Relaxed point defects in MgCd2ZnO4 (Imma)

Each is one defect in a periodic cell, named by the atoms that it adds and removes. Nearby atoms may have rearranged, and its site needn't be the most stable one. Unless it was free, the lattice is the bulk crystal's, which may come from another functional.

O in place of one Zn atom (Cd24Mg12O49Zn11, charge +2), loosely relaxed in r2SCAN:
96
Lattice="6.3267 0 -8.9749 6.3267 0 8.9749 3.1633 -9.5186 4.4874" pbc="T T T"
O 7.759 -4.828 -4.605
Cd 9.467 -6.369 -4.5
Zn 6.317 -3.107 -4.479
O 7.951 -1.783 -4.372
O 4.766 -1.733 -4.375
O 6.289 -6.441 -2.343
Cd 7.891 -4.725 -2.266
O 6.324 -3.032 -2.306
Mg 4.774 -1.567 -2.266
Mg 7.885 -1.567 -2.252
Mg 7.826 -7.836 -2.23
O 9.497 -6.468 -2.17
O 6.337 -0.152 -2.153
O 3.166 -0.142 -2.172
O 9.485 -0.134 -2.2
O 9.522 -3.042 -2.122
O 9.556 -9.248 -1.943
O 9.757 -9.141 -0.488
O 10.744 -8.108 -0.271
O 7.839 -7.677 -0.141
O 4.587 -1.594 -0.064
O 8.072 -1.574 -0.069
O 10.972 -1.582 -0.054
Cd 6.423 -9.513 0.009
Cd 6.233 -6.264 -0.008
Zn 9.383 -6.243 -0.014
Zn 3.163 -3.163 -0.003
Cd 12.651 -3.18 0.007
Cd 6.323 -3.112 0.003
Zn 9.475 -3.143 0.01
O 1.682 -1.554 -0.049
Zn 3.179 -0.005 -0.022
Zn 9.498 0 0.03
O 10.981 -4.854 0.107
O 4.62 -4.752 0.108
O 8.011 -4.695 0.09
O 9.487 -6.249 2.122
O 9.496 -3.343 2.124
Cd 7.951 -7.988 2.17
Cd 4.762 -7.941 2.219
O 3.155 -6.231 2.163
Mg 4.75 -4.765 2.243
Mg 7.897 -4.755 2.232
Mg 11.059 -4.786 2.244
O 3.19 -3.346 2.179
Cd 11.033 -7.989 2.265
Cd 14.233 -7.95 2.26
O 12.622 -6.262 2.295
O 6.321 -6.206 2.316
Mg 1.589 -4.772 2.252
O 6.33 -3.31 2.325
O 12.661 -3.3 2.317
Cd 1.616 -1.631 2.287
Cd 4.746 -1.592 2.259
Cd 7.924 -1.582 2.261
Cd 11.065 -1.61 2.299
Zn 6.358 -6.346 4.429
O 4.883 -4.798 4.389
O 7.792 -4.758 4.381
O 11.163 -4.797 4.355
Cd 9.485 -9.515 4.528
Cd 9.48 -6.375 4.475
Zn 12.613 -6.325 4.487
Cd 3.221 -3.258 4.51
Zn 6.347 -3.157 4.488
Cd 9.456 -3.215 4.486
Cd 3.169 -0.071 4.489
Zn 6.349 -0.01 4.502
O 4.831 -7.955 4.579
O 14.164 -8.003 4.647
O 7.732 -7.897 4.593
O 11.233 -7.919 4.615
O 4.896 -1.607 4.589
O 7.794 -1.568 4.583
Mg 4.839 -7.847 6.592
O 6.324 -0.145 6.643
O 6.286 -9.374 6.677
O 12.693 -9.377 6.689
Mg 7.904 -7.927 6.743
O 6.324 -6.48 6.703
Cd 7.911 -4.756 6.733
Cd 11.046 -4.727 6.694
O 6.335 -3.037 6.669
Mg 4.757 -1.592 6.727
Mg 7.918 -1.584 6.72
O 9.473 -9.367 6.799
Mg 11.061 -7.925 6.751
O 9.474 -6.481 6.814
Cd 4.76 -4.755 6.751
O 9.473 -3.03 6.856
O 7.962 -7.939 8.873
O 10.923 -7.946 8.871
Cd 6.33 -0.023 8.916
Zn 9.483 -6.359 8.974
Cd 6.379 -6.319 8.992
O 8.048 -4.742 9.094

O in place of one Zn atom (Cd24Mg12O49Zn11, charge -2), loosely relaxed in r2SCAN:
96
Lattice="6.3267 0 -8.9749 6.3267 0 8.9749 3.1633 -9.5186 4.4874" pbc="T T T"
Cd 7.818 -1.505 -6.593
O 7.744 -4.828 -4.632
Zn 6.324 -3.147 -4.485
Cd 9.492 -0.113 -4.472
Cd 3.293 -0.012 -4.49
O 7.895 -1.851 -4.336
O 4.775 -1.754 -4.347
O 9.475 -9.321 -2.383
O 6.272 -6.476 -2.34
O 9.411 -6.418 -2.347
Cd 7.875 -4.751 -2.275
O 6.299 -3.087 -2.274
Mg 4.764 -1.607 -2.251
Mg 7.868 -1.593 -2.264
Mg 7.926 -7.923 -2.239
Cd 11.055 -4.795 -2.225
Mg 11.052 -1.622 -2.222
O 3.165 -0.17 -2.183
O 9.505 -3.067 -2.133
O 6.289 -0.255 -2.058
O 9.512 -0.196 -2.132
O 10.868 -7.419 -0.478
O 7.893 -7.758 -0.15
O 1.688 -1.582 -0.088
O 10.95 -1.592 -0.073
Cd 6.26 -6.309 -0.015
Zn 9.346 -6.262 0.024
Zn 3.122 -3.157 0.038
Cd 6.315 -3.151 0.011
Zn 9.499 -3.157 0.015
Cd 12.652 -3.138 0.023
O 4.559 -1.635 -0.048
O 8.056 -1.618 -0.048
Zn 3.158 -0.019 -0.021
Zn 9.497 -0.033 0.016
O 4.609 -4.768 0.111
O 8.009 -4.725 0.111
O 10.957 -4.686 0.106
Cd 6.303 -0.044 0.098
O 10.709 -8.675 0.29
Cd 8.018 -8.042 2.128
O 3.151 -6.229 2.135
Cd 4.785 -7.95 2.199
Cd 14.194 -7.957 2.217
O 9.475 -6.21 2.164
Mg 4.739 -4.765 2.235
Mg 7.897 -4.77 2.241
Mg 11.056 -4.765 2.236
O 3.136 -3.326 2.17
O 9.49 -3.319 2.179
O 6.336 -6.218 2.316
O 12.612 -6.237 2.273
Mg 14.205 -4.748 2.25
O 6.314 -3.314 2.316
O 12.64 -3.323 2.317
Cd 4.692 -1.612 2.268
Cd 7.931 -1.602 2.275
Cd 11.128 -1.534 2.327
Cd 11.039 -7.998 2.35
Cd 3.132 -6.377 4.406
Zn 6.347 -6.366 4.435
O 4.878 -4.764 4.36
O 7.783 -4.754 4.371
O 11.171 -4.826 4.374
O 4.89 -7.92 4.508
O 14.043 -7.94 4.536
Cd 9.463 -6.381 4.482
Zn 12.638 -6.359 4.493
Cd 3.194 -3.281 4.507
Zn 6.325 -3.171 4.491
Cd 9.467 -3.22 4.492
Zn 6.343 -0.021 4.495
O 7.778 -7.945 4.571
O 11.169 -7.948 4.631
O 4.892 -1.6 4.595
O 7.796 -1.58 4.595
Mg 4.7 -7.932 6.571
O 6.342 -6.455 6.58
O 6.325 -0.148 6.641
O 6.296 -9.357 6.655
O 12.647 -9.379 6.675
Mg 7.868 -7.936 6.73
Mg 11.072 -7.942 6.747
Cd 7.892 -4.758 6.727
Cd 11.038 -4.766 6.715
O 6.32 -3.039 6.659
Mg 7.916 -1.599 6.725
O 9.459 -9.398 6.836
O 9.46 -6.503 6.82
O 9.458 -3.066 6.847
O 10.917 -7.969 8.868
O 7.976 -7.948 8.864
Zn 9.481 -6.363 8.969
Cd 6.364 -6.293 8.971
O 8.028 -4.76 9.083
Cd 9.468 -9.515 13.385

O in place of one Zn atom (Cd24Mg12O49Zn11, charge -4), loosely relaxed in r2SCAN:
96
Lattice="6.3267 0 -8.9749 6.3267 0 8.9749 3.1633 -9.5186 4.4874" pbc="T T T"
Mg 7.914 -4.736 -6.686
Cd 7.761 -1.467 -6.264
O 7.785 -5.013 -4.664
Zn 6.224 -3.26 -4.494
Cd 3.315 -0.02 -4.498
O 4.758 -1.768 -4.347
O 7.841 -2.308 -4.123
O 9.323 -9.332 -2.428
Cd 7.85 -4.679 -2.37
Mg 7.838 -7.915 -2.286
O 6.255 -6.466 -2.332
O 9.307 -6.44 -2.297
Mg 4.75 -1.599 -2.251
Mg 7.846 -1.588 -2.286
O 6.21 -3.097 -2.161
Mg 11.063 -1.646 -2.202
O 3.164 -0.162 -2.199
O 9.461 -0.184 -2.18
O 9.583 -3.119 -2.072
O 6.273 -0.208 -2.135
Cd 11.048 -4.919 -2.042
Mg 10.845 -8.12 -1.837
O 10.85 -9.369 -0.281
O 10.913 -6.936 -0.282
O 7.878 -7.776 -0.129
O 1.713 -1.559 -0.143
O 4.576 -1.594 -0.069
O 8.039 -1.603 -0.077
O 10.928 -1.489 -0.105
Cd 6.259 -6.288 -0.032
Zn 9.221 -6.218 -0.018
Zn 9.516 -3.102 0.019
O 4.605 -4.765 0.139
O 7.991 -4.692 0.122
Zn 3.136 -3.106 0.063
Cd 6.302 -3.137 0.053
O 11.049 -4.383 0.204
Cd 10.877 -8.119 1.628
O 3.167 -6.233 2.138
Cd 7.936 -7.982 2.188
Cd 4.777 -7.94 2.183
Cd 14.156 -7.93 2.237
O 9.441 -6.181 2.174
Mg 11.061 -4.783 2.199
O 3.161 -3.311 2.201
O 9.452 -3.282 2.212
Cd 4.68 -1.591 2.249
O 6.334 -6.192 2.302
O 12.595 -6.244 2.27
Mg 4.743 -4.775 2.254
Mg 7.892 -4.753 2.256
O 6.307 -3.3 2.336
Cd 7.909 -1.576 2.263
Cd 11.086 -1.549 2.286
O 12.684 -3.301 2.365
Zn 12.613 -9.5 4.421
O 4.909 -7.921 4.445
Cd 9.519 -6.405 4.426
Zn 12.603 -6.418 4.402
O 4.913 -4.804 4.382
O 7.802 -4.754 4.365
O 11.18 -4.797 4.364
Zn 6.282 -9.516 4.531
Cd 9.496 -9.51 4.52
O 14.019 -7.962 4.524
Cd 3.18 -6.448 4.47
Zn 6.325 -6.376 4.499
Cd 3.28 -3.361 4.549
Zn 6.342 -3.211 4.526
Cd 9.448 -3.217 4.497
Cd 3.379 -0.092 4.492
Zn 6.397 -0.008 4.482
O 11.175 -7.952 4.632
O 7.799 -7.913 4.55
O 4.944 -1.641 4.602
O 7.803 -1.563 4.597
O 6.359 -9.358 6.571
O 6.431 -6.416 6.577
O 6.304 -0.134 6.619
O 12.6 -9.369 6.691
Mg 7.87 -7.913 6.692
Mg 11.067 -7.932 6.727
Cd 11.022 -4.771 6.731
Cd 7.909 -4.734 6.727
O 6.346 -3.035 6.653
Mg 7.918 -1.585 6.718
O 9.462 -9.39 6.815
O 9.483 -6.49 6.799
O 9.457 -3.054 6.842
O 10.94 -7.954 8.86
O 8.061 -7.915 8.856
Zn 9.506 -6.352 8.982
Cd 6.482 -6.183 8.981
Cd 6.394 -3.021 9.041
O 8.102 -4.708 9.111
Cd 9.503 -9.485 13.388

O in place of one Zn atom (Cd24Mg12O49Zn11, charge +1, atomic moments summing to 0.9 μB), loosely relaxed in r2SCAN:
96
Lattice="6.3267 0 -8.9749 6.3267 0 8.9749 3.1633 -9.5186 4.4874" pbc="T T T"
O 7.76 -4.822 -4.607
Cd 9.472 -6.36 -4.501
Zn 6.321 -3.103 -4.479
Cd 9.489 -0.072 -4.486
Cd 3.262 -0.001 -4.479
O 7.945 -1.779 -4.373
O 4.775 -1.724 -4.384
O 6.291 -6.441 -2.34
Cd 7.896 -4.722 -2.267
O 6.325 -3.031 -2.303
Mg 4.776 -1.57 -2.276
Mg 7.887 -1.57 -2.258
Mg 7.83 -7.829 -2.229
O 9.496 -6.465 -2.18
O 6.339 -0.153 -2.158
O 3.166 -0.143 -2.174
O 9.487 -0.134 -2.195
O 9.522 -3.039 -2.115
O 9.557 -9.239 -1.962
O 9.764 -9.14 -0.503
O 10.748 -8.096 -0.277
O 7.852 -7.684 -0.138
O 4.584 -1.594 -0.067
O 8.069 -1.569 -0.064
Cd 6.232 -6.259 -0.007
Zn 9.381 -6.242 -0.014
Zn 3.163 -3.164 -0.002
Cd 12.649 -3.182 0.008
Cd 6.319 -3.117 0.004
Zn 9.469 -3.144 0.01
O 10.979 -1.577 -0.047
O 1.668 -1.548 -0.048
Zn 3.18 -0.008 -0.019
Zn 9.493 0.001 0.032
O 10.976 -4.855 0.105
O 4.615 -4.751 0.107
O 8.005 -4.697 0.089
Cd 6.32 -0.001 0.052
O 9.489 -6.245 2.131
O 9.492 -3.343 2.13
Cd 7.953 -7.986 2.172
Cd 4.765 -7.94 2.218
O 3.156 -6.232 2.162
Mg 4.748 -4.762 2.244
Mg 7.896 -4.756 2.232
Mg 11.056 -4.785 2.244
O 3.184 -3.343 2.176
Cd 11.036 -7.986 2.263
Cd 14.23 -7.947 2.255
O 12.621 -6.262 2.291
O 6.325 -6.21 2.315
Mg 1.589 -4.768 2.252
O 6.328 -3.312 2.322
O 12.657 -3.305 2.311
Cd 1.618 -1.633 2.29
Cd 4.745 -1.594 2.257
Cd 7.923 -1.584 2.266
Cd 11.062 -1.613 2.304
Zn 6.36 -6.35 4.426
O 4.885 -4.799 4.39
O 7.785 -4.764 4.38
O 11.167 -4.797 4.36
Cd 9.48 -6.376 4.479
Zn 12.612 -6.322 4.492
Cd 3.223 -3.262 4.512
Zn 6.341 -3.161 4.487
Cd 9.46 -3.212 4.49
Zn 6.349 -0.013 4.501
O 4.835 -7.954 4.575
O 14.165 -8.001 4.643
O 7.746 -7.909 4.596
O 11.229 -7.923 4.613
O 4.895 -1.605 4.59
O 7.797 -1.575 4.587
Mg 4.841 -7.844 6.591
O 6.323 -0.144 6.645
O 6.29 -9.372 6.677
O 12.696 -9.37 6.691
Mg 7.908 -7.933 6.743
Mg 11.061 -7.926 6.747
O 6.327 -6.482 6.703
Cd 4.754 -4.754 6.745
Cd 7.912 -4.756 6.731
Cd 11.045 -4.725 6.701
O 6.333 -3.036 6.675
Mg 4.752 -1.596 6.729
Mg 7.92 -1.589 6.719
O 9.478 -9.374 6.812
O 9.474 -6.482 6.816
O 9.466 -3.033 6.853
O 7.96 -7.942 8.875
O 10.924 -7.95 8.869
Cd 6.33 -0.017 8.919
Zn 9.485 -6.358 8.973
Cd 6.376 -6.321 8.991
O 8.04 -4.745 9.092

O in place of one Zn atom (Cd24Mg12O49Zn11, charge -1, atomic moments summing to 0.9 μB), relaxed in r2SCAN:
96
Lattice="6.3267 0 -8.9749 6.3267 0 8.9749 3.1633 -9.5186 4.4874" pbc="T T T"
Cd 7.823 -1.52 -6.617
O 7.745 -4.822 -4.628
Zn 6.321 -3.136 -4.484
Cd 3.298 -0.005 -4.487
O 4.776 -1.752 -4.353
O 7.908 -1.826 -4.34
O 9.484 -9.322 -2.386
O 6.287 -6.474 -2.332
O 9.437 -6.433 -2.287
Cd 7.878 -4.749 -2.276
O 6.311 -3.074 -2.281
Mg 4.769 -1.597 -2.263
Mg 7.864 -1.589 -2.265
Mg 7.93 -7.933 -2.228
Cd 11.064 -4.775 -2.242
Mg 11.056 -1.622 -2.226
O 3.166 -0.16 -2.184
O 9.489 -0.17 -2.174
O 9.5 -3.061 -2.131
O 6.301 -0.221 -2.082
O 10.829 -7.513 -0.467
O 7.932 -7.751 -0.141
O 1.694 -1.577 -0.093
O 4.571 -1.619 -0.061
O 8.051 -1.598 -0.061
O 10.94 -1.585 -0.09
Cd 6.261 -6.318 -0.013
Zn 9.323 -6.222 0.011
Zn 3.127 -3.155 0.033
Cd 6.307 -3.148 0.012
Zn 9.496 -3.149 0.012
Cd 12.643 -3.137 0.021
Zn 3.157 -0.016 -0.025
Zn 9.497 -0.022 0.033
O 4.606 -4.768 0.11
O 8.003 -4.708 0.109
O 10.946 -4.74 0.095
Cd 6.297 -0.038 0.091
O 10.67 -8.684 0.244
O 3.149 -6.224 2.137
O 9.484 -6.225 2.149
Cd 7.99 -8.021 2.15
Cd 4.776 -7.946 2.196
Cd 14.206 -7.946 2.22
Mg 4.741 -4.768 2.231
Mg 7.895 -4.766 2.245
Mg 11.052 -4.765 2.239
Mg 14.212 -4.747 2.248
O 3.141 -3.322 2.168
O 9.492 -3.322 2.17
O 6.34 -6.217 2.309
O 12.599 -6.247 2.259
O 6.319 -3.316 2.319
O 12.641 -3.33 2.314
Cd 4.705 -1.613 2.253
Cd 7.933 -1.598 2.27
Cd 11.127 -1.534 2.325
Cd 11.035 -7.986 2.386
Cd 3.135 -6.373 4.425
Zn 6.349 -6.364 4.429
O 4.879 -4.782 4.363
O 7.777 -4.768 4.379
O 11.169 -4.835 4.371
O 4.888 -7.916 4.502
O 14.051 -7.934 4.541
Cd 9.461 -6.382 4.493
Zn 12.635 -6.352 4.504
Cd 3.195 -3.281 4.499
Zn 6.337 -3.174 4.488
Cd 9.469 -3.222 4.488
Cd 3.19 -0.152 4.502
Zn 6.352 -0.027 4.492
O 7.768 -7.942 4.593
O 4.903 -1.621 4.596
O 7.801 -1.583 4.596
O 11.17 -7.955 4.654
Mg 4.711 -7.951 6.531
O 6.315 -6.478 6.63
O 6.319 -0.151 6.636
O 6.288 -9.363 6.688
O 12.654 -9.375 6.683
Mg 7.868 -7.944 6.745
Cd 7.898 -4.761 6.727
Cd 11.041 -4.763 6.717
O 6.325 -3.042 6.667
Mg 7.924 -1.601 6.723
O 9.456 -9.4 6.84
Mg 11.069 -7.942 6.758
O 9.454 -6.503 6.831
O 9.465 -3.066 6.84
O 7.935 -7.956 8.873
O 10.918 -7.966 8.872
Cd 6.305 -0.005 8.898
Zn 9.484 -6.361 8.972
Cd 6.369 -6.279 8.962
O 8.024 -4.751 9.085

O in place of one Zn atom (Cd24Mg12O49Zn11, charge -3, atomic moments summing to 0.9 μB), loosely relaxed in r2SCAN:
96
Lattice="6.3267 0 -8.9749 6.3267 0 8.9749 3.1633 -9.5186 4.4874" pbc="T T T"
Mg 7.904 -4.732 -6.692
Cd 7.789 -1.46 -6.458
O 7.786 -4.914 -4.621
Zn 6.26 -3.209 -4.487
Cd 3.297 -0.012 -4.492
O 7.85 -2.074 -4.276
O 4.749 -1.755 -4.348
O 9.37 -9.344 -2.429
Mg 7.866 -7.929 -2.266
O 6.266 -6.474 -2.345
O 9.389 -6.462 -2.262
Cd 7.868 -4.736 -2.302
Mg 4.753 -1.594 -2.254
Mg 7.845 -1.593 -2.305
O 6.263 -3.085 -2.229
Mg 11.052 -1.626 -2.217
O 3.154 -0.16 -2.178
O 9.472 -0.172 -2.174
Cd 11.058 -4.845 -2.145
O 9.525 -3.083 -2.123
O 6.278 -0.209 -2.116
Mg 10.901 -8.039 -1.99
O 10.728 -9.303 -0.159
O 10.948 -7.191 -0.18
O 7.883 -7.773 -0.136
O 1.7 -1.571 -0.098
O 4.574 -1.613 -0.065
O 8.041 -1.611 -0.071
O 10.932 -1.53 -0.105
Cd 6.263 -6.3 -0.022
Zn 9.307 -6.257 0.003
Zn 3.133 -3.128 0.048
Cd 6.313 -3.149 0.022
Zn 9.508 -3.118 0.009
Cd 12.681 -3.067 0.046
Cd 6.324 -0.01 0.05
O 4.613 -4.771 0.121
O 8.013 -4.718 0.109
O 11.001 -4.513 0.14
Cd 10.947 -8.056 1.919
Cd 7.951 -7.994 2.171
Cd 4.776 -7.939 2.207
Cd 14.178 -7.923 2.234
O 3.165 -6.225 2.151
O 9.45 -6.184 2.188
Mg 4.743 -4.773 2.249
Mg 11.059 -4.768 2.211
O 3.16 -3.314 2.183
O 9.469 -3.297 2.194
Cd 4.697 -1.603 2.25
O 6.33 -6.204 2.318
O 12.618 -6.224 2.289
Mg 7.893 -4.763 2.251
O 6.313 -3.311 2.327
O 12.661 -3.309 2.338
Cd 7.918 -1.588 2.262
Cd 11.09 -1.548 2.302
Zn 12.628 -9.514 4.448
Cd 9.505 -6.395 4.446
Zn 12.613 -6.393 4.426
O 4.896 -4.785 4.39
O 7.79 -4.757 4.377
O 11.187 -4.794 4.372
Zn 6.292 -9.516 4.524
O 4.893 -7.92 4.507
O 14.034 -7.94 4.532
Cd 3.165 -6.42 4.472
Zn 6.325 -6.381 4.492
Cd 3.232 -3.319 4.52
Zn 6.335 -3.197 4.514
Cd 9.451 -3.223 4.493
Cd 3.321 -0.068 4.499
Zn 6.386 -0.009 4.479
O 11.174 -7.955 4.575
O 7.785 -7.926 4.566
O 4.915 -1.62 4.596
O 7.792 -1.573 4.594
O 6.325 -9.369 6.619
O 6.381 -6.443 6.603
O 6.31 -0.136 6.621
O 12.61 -9.37 6.674
Mg 7.87 -7.92 6.705
Mg 11.069 -7.935 6.719
Cd 11.035 -4.764 6.72
Cd 7.905 -4.748 6.725
O 6.331 -3.034 6.659
Mg 7.917 -1.589 6.727
O 9.46 -9.39 6.813
O 9.479 -6.494 6.798
O 9.456 -3.057 6.845
O 10.934 -7.956 8.865
O 8.041 -7.928 8.86
Zn 9.499 -6.358 8.978
Cd 6.444 -6.194 8.974
O 8.083 -4.724 9.1
Cd 9.485 -9.493 13.371

Mg in place of one O atom (Cd24Mg13O47Zn12, charge +2), loosely relaxed in r2SCAN:
96
Lattice="6.3267 0 -8.9749 6.3267 0 8.9749 3.1633 -9.5186 4.4874" pbc="T T T"
Cd 6.353 -0.062 -8.784
Cd 7.812 -1.549 -6.774
O 7.787 -4.851 -4.722
Zn 6.271 -3.211 -4.65
O 7.762 -1.714 -4.36
O 4.881 -1.636 -4.406
Mg 6.343 -0.217 -4.357
Cd 7.562 -4.717 -2.567
Mg 7.782 -7.876 -2.278
O 6.285 -6.512 -2.289
O 6.26 -3 -2.277
O 6.337 -0.133 -2.337
O 9.497 -6.598 -2.216
Mg 7.893 -1.663 -2.215
Mg 4.705 -1.642 -2.22
O 9.499 -0.279 -2.192
O 3.167 -0.187 -2.193
O 9.423 -3.34 -2.106
Zn 9.417 -5.092 -0.953
O 10.935 -8.194 -0.223
O 8.084 -8.126 -0.193
O 1.755 -1.663 -0.151
O 10.934 -1.644 -0.18
O 4.626 -1.597 -0.108
O 8.01 -1.571 -0.111
Cd 6.317 -6.412 0.008
Zn 3.151 -3.204 0.009
Cd 6.29 -3.187 0.005
Zn 3.156 -0.072 0.009
Cd 6.305 -0.033 0.018
Zn 9.511 -0.005 0.027
O 11.019 -4.893 0.083
O 4.611 -4.789 0.097
O 7.914 -4.786 0.157
Zn 9.473 -2.905 0.17
Zn 9.56 -6.994 0.39
O 3.166 -6.249 2.136
O 3.126 -3.304 2.149
O 9.529 -3.318 2.145
O 9.487 -6.274 2.183
Mg 4.726 -4.791 2.204
Mg 7.897 -4.786 2.244
Mg 11.071 -4.812 2.213
Cd 4.724 -1.629 2.238
Cd 11.27 -1.454 2.219
Cd 11.166 -8.082 2.341
Cd 4.724 -7.987 2.25
Cd 7.833 -8.028 2.325
O 6.348 -6.267 2.294
O 12.611 -6.333 2.276
O 12.633 -3.454 2.264
O 6.336 -3.334 2.309
Cd 7.906 -1.59 2.266
O 4.864 -4.807 4.287
Cd 3.17 -6.397 4.444
Zn 6.364 -6.398 4.414
Zn 12.607 -6.411 4.394
O 7.793 -4.789 4.372
O 11.208 -4.815 4.388
Cd 3.15 -3.23 4.445
Zn 6.368 -3.163 4.419
Cd 9.492 -6.382 4.505
Cd 9.506 -3.192 4.455
Cd 3.195 -0.116 4.472
Cd 9.477 -0.063 4.476
Zn 6.333 -0.042 4.494
O 4.888 -7.959 4.596
O 7.794 -7.957 4.605
O 11.183 -7.971 4.615
O 14.092 -7.954 4.594
O 4.867 -1.679 4.621
O 7.776 -1.608 4.587
Cd 5.023 -4.739 6.479
O 6.341 -9.412 6.648
O 12.655 -9.41 6.649
Mg 7.941 -7.981 6.738
Mg 11.037 -7.972 6.744
Mg 4.893 -7.898 6.683
O 6.375 -6.515 6.659
Cd 7.966 -4.78 6.736
Cd 10.995 -4.786 6.749
O 6.371 -3.029 6.655
Mg 4.823 -1.591 6.734
Mg 7.919 -1.614 6.737
O 6.341 -0.166 6.742
O 9.482 -9.429 6.817
O 9.488 -6.542 6.813
O 9.493 -3.062 6.764
O 8.035 -8.016 8.882
O 10.958 -7.98 8.874
Cd 6.358 -6.444 8.965
Zn 9.495 -6.398 8.98
Cd 6.337 -3.204 8.965
O 8.022 -4.825 9.051
Cd 7.945 -8.002 11.225
Mg 7.923 -4.805 11.155

Mg in place of one O atom (Cd24Mg13O47Zn12, charge +4), loosely relaxed in r2SCAN:
96
Lattice="6.3267 0 -8.9749 6.3267 0 8.9749 3.1633 -9.5186 4.4874" pbc="T T T"
O 7.775 -4.798 -4.688
Zn 6.27 -3.214 -4.573
O 4.889 -1.627 -4.454
O 7.761 -1.667 -4.402
Mg 6.331 -0.219 -4.28
Cd 7.619 -4.725 -2.487
O 6.265 -6.496 -2.352
Mg 7.743 -7.825 -2.296
O 6.272 -2.993 -2.313
O 6.318 -0.133 -2.298
O 9.492 -6.577 -2.213
Mg 4.691 -1.639 -2.19
Mg 7.891 -1.639 -2.206
O 9.509 -0.266 -2.169
O 3.142 -0.191 -2.169
O 9.485 -3.29 -2.038
Zn 9.513 -5.112 -0.895
O 8.092 -8.214 -0.291
O 10.902 -8.188 -0.218
O 1.665 -1.578 -0.056
O 4.595 -1.611 -0.083
O 8.004 -1.579 -0.112
O 11.012 -1.562 -0.084
Cd 6.294 -6.436 -0.01
Zn 3.18 -3.232 0.011
Cd 6.304 -3.21 -0.007
Cd 6.3 -0.036 0.032
O 7.912 -4.882 0.099
O 4.633 -4.808 0.081
O 11.083 -4.834 0.118
Zn 9.496 -2.868 0.103
Zn 3.137 -0.06 0.051
Zn 9.453 -7.045 0.393
O 3.167 -6.266 2.143
O 9.487 -3.364 2.085
Cd 4.73 -7.97 2.231
O 9.493 -6.306 2.168
Mg 4.744 -4.804 2.194
Mg 7.899 -4.81 2.219
Mg 11.064 -4.819 2.214
O 3.176 -3.364 2.153
Cd 1.641 -1.695 2.236
Cd 11.046 -1.651 2.243
Cd 4.75 -1.641 2.243
Cd 7.88 -1.603 2.249
Cd 11.169 -8.052 2.332
O 6.355 -6.298 2.302
O 12.637 -6.279 2.311
O 6.349 -3.362 2.278
O 12.64 -3.284 2.286
Cd 7.817 -8.043 2.369
O 4.875 -4.824 4.28
Cd 3.165 -6.374 4.45
Zn 6.369 -6.385 4.422
Zn 12.6 -6.371 4.421
O 7.796 -4.792 4.368
O 11.18 -4.785 4.357
Zn 6.386 -3.172 4.378
Zn 12.669 -9.501 4.506
Cd 9.482 -6.391 4.498
Cd 3.164 -3.236 4.467
Cd 9.484 -3.214 4.47
Cd 3.201 -0.095 4.491
Cd 9.461 -0.062 4.486
Zn 6.332 -0.037 4.484
O 7.759 -7.974 4.64
O 11.202 -7.97 4.608
O 14.166 -8.003 4.624
O 4.856 -1.704 4.6
O 7.799 -1.63 4.558
O 4.828 -7.995 4.65
Cd 5.04 -4.711 6.463
O 12.723 -9.444 6.626
O 6.336 -0.161 6.625
O 6.24 -9.438 6.678
Mg 7.936 -7.968 6.749
Mg 11.025 -7.96 6.735
Mg 4.911 -7.824 6.71
O 6.383 -6.49 6.658
Cd 7.976 -4.783 6.738
Cd 10.999 -4.785 6.737
O 6.383 -3.002 6.657
Mg 4.819 -1.598 6.707
Mg 7.92 -1.613 6.711
O 9.476 -9.427 6.823
O 9.485 -6.537 6.802
O 9.482 -3.044 6.813
O 10.963 -7.982 8.846
O 8.016 -7.996 8.867
Cd 6.364 -3.219 8.945
Cd 6.351 -0.022 8.915
Cd 6.351 -6.431 8.976
Zn 9.492 -6.387 8.969
O 8.037 -4.802 9.067
Cd 7.928 -7.977 11.202
Mg 7.94 -4.82 11.167
